Relaxed structures: Fm-3m Ag(100) on I4/mmm SnF4(001)

10 cells of Ag(100) on 5 of SnF4(001), with [021] along [120]; the film is strained by −0.4% and −0.4% in the plane and +0.5% along its normal. The learned potential PET-MAD placed the film on the substrate, for up to three pairs of terminations. DFT then relaxed up to 6 Å on each side of the interface, with the rest of the substrate held and the rest of the film rigid, and the same atoms of each slab alone.

The interface (Ag60F100Sn25), relaxed in r2SCAN+rVV10:
185
Lattice="4.0647 8.1294 0 -8.1294 4.0647 0 0 0 44.8" pbc="T T F"
F -4.076 4.065 6.649
F -0.011 4.065 6.649
F -4.076 8.13 6.649
F -0.011 8.13 6.649
F 4.053 8.13 6.649
F -0.002 2.03 8.512
F -6.101 4.061 8.512
Sn -4.068 4.061 8.527
F -2.037 4.061 8.512
Sn -0.004 4.061 8.527
F 2.028 4.061 8.512
F -4.066 6.095 8.512
F -0.002 6.095 8.512
Sn -4.068 8.126 8.527
F -2.037 8.126 8.512
Sn -0.004 8.126 8.527
F 2.028 8.126 8.512
Sn 4.061 8.126 8.527
F -4.066 10.159 8.512
F -0.002 10.159 8.512
F -0.004 0.003 10.417
F -4.069 4.067 10.417
F -0.004 4.067 10.417
F -4.069 8.132 10.417
F -0.004 8.132 10.417
F -2.034 2.034 10.55
F -6.099 6.099 10.55
F -2.034 6.099 10.55
F 2.03 6.099 10.55
F -2.034 10.163 10.55
F -4.065 2.032 12.441
Sn -2.032 2.032 12.441
F 0 2.032 12.441
F -6.097 4.065 12.441
F -2.032 4.065 12.441
F 2.032 4.065 12.441
Sn -6.097 6.097 12.441
F -4.065 6.097 12.441
Sn -2.032 6.097 12.441
F 0 6.097 12.441
Sn 2.032 6.097 12.441
F -2.032 8.129 12.441
F 2.032 8.129 12.441
F -4.065 10.162 12.441
Sn -2.032 10.162 12.441
F 0 0 14.344
F -2.032 2.032 14.341
F -4.065 4.065 14.344
F 0 4.065 14.344
F -6.097 6.097 14.341
F -2.032 6.097 14.341
F 2.032 6.097 14.341
F -4.065 8.129 14.344
F 0 8.129 14.344
F -2.032 10.162 14.341
Sn 0 0 16.244
F -4.065 2.032 16.244
F 0 2.032 16.244
F -6.097 4.065 16.244
Sn -4.065 4.065 16.244
F -2.032 4.065 16.244
Sn 0 4.065 16.244
F 2.032 4.065 16.244
F -4.065 6.097 16.244
F 0 6.097 16.244
Sn -4.065 8.129 16.244
F -2.032 8.129 16.244
Sn 0 8.129 16.244
F 2.032 8.129 16.244
F -4.065 10.162 16.244
F 0 0 18.144
F -2.032 2.032 18.147
F -4.065 4.065 18.144
F 0 4.065 18.144
F -6.097 6.097 18.147
F -2.032 6.097 18.147
F 2.032 6.097 18.147
F -4.065 8.129 18.144
F 0 8.129 18.144
F -2.032 10.162 18.147
F -4.065 2.032 20.047
Sn -2.032 2.032 20.047
F 0 2.032 20.047
F -6.097 4.065 20.047
F -2.032 4.065 20.047
F 2.032 4.065 20.047
Sn -6.097 6.097 20.047
F -4.065 6.097 20.047
Sn -2.032 6.097 20.047
F 0 6.097 20.047
Sn 2.032 6.097 20.047
F -2.032 8.129 20.047
F 2.032 8.129 20.047
F -4.065 10.162 20.047
Sn -2.032 10.162 20.047
F 0.005 4.071 21.839
F -4.079 4.065 21.918
F -4.052 8.143 21.911
F -0.001 8.146 21.912
F -4.054 12.184 21.918
F -2.026 2.038 21.956
F -6.1 6.104 21.956
F -2.027 6.097 21.956
F 2.029 6.094 21.957
F -2.032 10.163 21.957
Sn 0.01 4.077 23.742
Sn -8.12 4.076 23.824
Sn -4.056 4.078 23.825
Sn -4.054 8.142 23.818
Sn 0.01 8.143 23.819
F -4.055 2.048 24.022
F 0.013 2.044 23.958
F -6.09 4.072 24.03
F -2.023 4.074 23.958
F 2.041 4.08 23.972
F -4.061 6.11 23.98
F 0.006 6.109 23.972
F -2.021 8.138 24.012
F 2.041 8.137 23.984
F -4.057 10.172 24.029
F -0.001 4.058 25.703
F -0.026 0.019 25.81
F -4.048 4.112 25.808
F -4.035 8.111 25.802
F 0.03 8.155 25.802
Ag -0.358 1.336 27.896
Ag -3.203 1.724 27.894
Ag -2.77 4.572 27.897
Ag -5.642 4.962 27.893
Ag 0.474 6.981 27.904
Ag -2.377 7.416 27.889
Ag -5.256 7.806 27.903
Ag -1.975 10.253 27.925
Ag -4.814 10.652 27.89
Ag 0.056 4.164 27.98
Ag -1.578 2.929 29.924
Ag -4.412 3.346 29.921
Ag -7.263 3.754 29.919
Ag 1.69 5.387 29.926
Ag -1.175 5.792 29.924
Ag -4.009 6.189 29.912
Ag -6.846 6.587 29.925
Ag 2.09 8.223 29.912
Ag -0.756 8.625 29.921
Ag -3.606 9.033 29.919
Ag -0.35 1.31 32.01
Ag -3.198 1.717 32.012
Ag 0.055 4.157 32.003
Ag -2.792 4.563 32.01
Ag -5.633 4.968 32.011
Ag 0.462 7.005 32.009
Ag -2.385 7.411 32.011
Ag -5.226 7.816 32.009
Ag -1.977 10.254 32.01
Ag -4.82 10.663 32.011
Ag -1.57 2.938 34.101
Ag -4.416 3.344 34.101
Ag -7.261 3.751 34.101
Ag 1.681 5.377 34.101
Ag -1.164 5.783 34.101
Ag -4.009 6.19 34.101
Ag -6.854 6.596 34.101
Ag 2.088 8.222 34.101
Ag -0.757 8.628 34.101
Ag -3.603 9.035 34.101
Ag -0.353 1.31 36.16
Ag -3.198 1.717 36.16
Ag 0.054 4.156 36.16
Ag -2.792 4.562 36.16
Ag -5.637 4.969 36.16
Ag 0.46 7.001 36.16
Ag -2.385 7.407 36.16
Ag -5.231 7.814 36.16
Ag -1.979 10.253 36.16
Ag -4.824 10.659 36.16
Ag -1.573 2.938 38.181
Ag -4.418 3.344 38.181
Ag -7.263 3.751 38.181
Ag 1.679 5.377 38.181
Ag -1.166 5.783 38.181
Ag -4.012 6.189 38.181
Ag -6.857 6.596 38.181
Ag 2.085 8.222 38.181
Ag -0.76 8.628 38.181
Ag -3.605 9.035 38.181

The strained slab of Fm-3m Ag(100) alone (Ag60), relaxed in r2SCAN+rVV10:
60
Lattice="4.0647 8.1294 0 -8.1294 4.0647 0 0 0 24" pbc="T T F"
Ag -0.349 1.311 6.821
Ag -3.194 1.718 6.821
Ag 0.057 4.157 6.821
Ag -2.788 4.563 6.821
Ag -5.633 4.97 6.821
Ag 0.464 7.002 6.821
Ag -2.381 7.408 6.821
Ag -5.227 7.815 6.821
Ag -1.975 10.254 6.821
Ag -4.82 10.66 6.821
Ag -1.568 2.937 8.842
Ag -4.414 3.343 8.842
Ag -7.259 3.75 8.842
Ag 1.683 5.376 8.842
Ag -1.162 5.782 8.842
Ag -4.007 6.189 8.842
Ag -6.853 6.595 8.842
Ag 2.09 8.221 8.842
Ag -0.755 8.627 8.842
Ag -3.601 9.034 8.842
Ag -0.349 1.311 10.932
Ag -3.194 1.718 10.932
Ag 0.058 4.156 10.932
Ag -2.787 4.563 10.932
Ag -5.633 4.969 10.932
Ag 0.464 7.002 10.932
Ag -2.381 7.408 10.932
Ag -5.226 7.815 10.932
Ag -1.974 10.253 10.932
Ag -4.82 10.66 10.932
Ag -1.568 2.937 13.025
Ag -4.413 3.344 13.025
Ag -7.258 3.75 13.025
Ag 1.684 5.376 13.025
Ag -1.161 5.782 13.025
Ag -4.006 6.189 13.025
Ag -6.852 6.595 13.025
Ag 2.091 8.221 13.025
Ag -0.755 8.628 13.025
Ag -3.6 9.034 13.025
Ag -0.35 1.31 15.084
Ag -3.195 1.716 15.084
Ag 0.056 4.155 15.084
Ag -2.789 4.561 15.084
Ag -5.634 4.968 15.084
Ag 0.463 7 15.084
Ag -2.382 7.407 15.084
Ag -5.228 7.813 15.084
Ag -1.976 10.252 15.084
Ag -4.821 10.659 15.084
Ag -1.57 2.937 17.105
Ag -4.415 3.344 17.105
Ag -7.261 3.75 17.105
Ag 1.682 5.376 17.105
Ag -1.164 5.782 17.105
Ag -4.009 6.189 17.105
Ag -6.854 6.595 17.105
Ag 2.088 8.221 17.105
Ag -0.757 8.628 17.105
Ag -3.603 9.034 17.105
